Relaxed structures: Fm-3m KF(100) on Fm-3m AgCl(100)

1 cell of KF(100) on 1 of AgCl(100), with [01-1] along [011]; the film is strained by +4.3% and +4.3% in the plane and −1.4% along its normal. The learned potential PET-MAD placed the film on the substrate, for up to three pairs of terminations. DFT then relaxed up to 6 Å on each side of the interface, with the rest of the substrate held and the rest of the film rigid, and the same atoms of each slab alone.

The interface (8 Ag, 8 Cl, 7 F and 7 K atoms), relaxed in r2SCAN+rVV10:
30
Lattice="3.8906 0 0 0 3.8906 0 0 0 51.2" pbc="T T F"
Cl 0.009 0.025 6.669
Ag 1.954 1.965 6.879
Ag 0.022 0.02 9.449
Cl 1.968 1.969 9.578
Cl 0 0 12.297
Ag 1.945 1.945 12.297
Ag 0 0 15.048
Cl 1.945 1.945 15.048
Cl 0 0 17.799
Ag 1.945 1.945 17.799
Ag 0 0 20.55
Cl 1.945 1.945 20.55
Ag 1.927 1.822 23.269
Cl 3.873 3.774 23.33
Cl 1.923 1.798 25.995
Ag 3.868 3.739 26.199
F 3.866 3.711 28.835
K 1.921 1.762 28.933
F 1.921 1.752 31.505
K 3.867 3.699 31.488
K 1.921 1.748 34.103
F 3.866 3.693 34.103
F 1.921 1.748 36.704
K 3.866 3.693 36.704
K 1.921 1.748 39.305
F 3.866 3.693 39.305
F 1.918 1.75 41.927
K 3.877 3.701 41.914
K 1.921 1.748 44.52
F 3.866 3.691 44.501

The strained slab of Fm-3m KF(100) alone (7 F and 7 K atoms), relaxed in r2SCAN+rVV10:
14
Lattice="3.8906 0 0 0 3.8906 0 0 0 28.8" pbc="T T F"
K 1.922 1.737 6.586
F 3.867 3.682 6.604
F 1.921 1.738 9.184
K 3.867 3.683 9.194
K 1.922 1.737 11.797
F 3.867 3.682 11.797
F 1.922 1.737 14.398
K 3.867 3.682 14.398
K 1.922 1.737 17
F 3.867 3.682 17
F 1.919 1.739 19.621
K 3.877 3.69 19.608
K 1.922 1.737 22.214
F 3.867 3.68 22.195
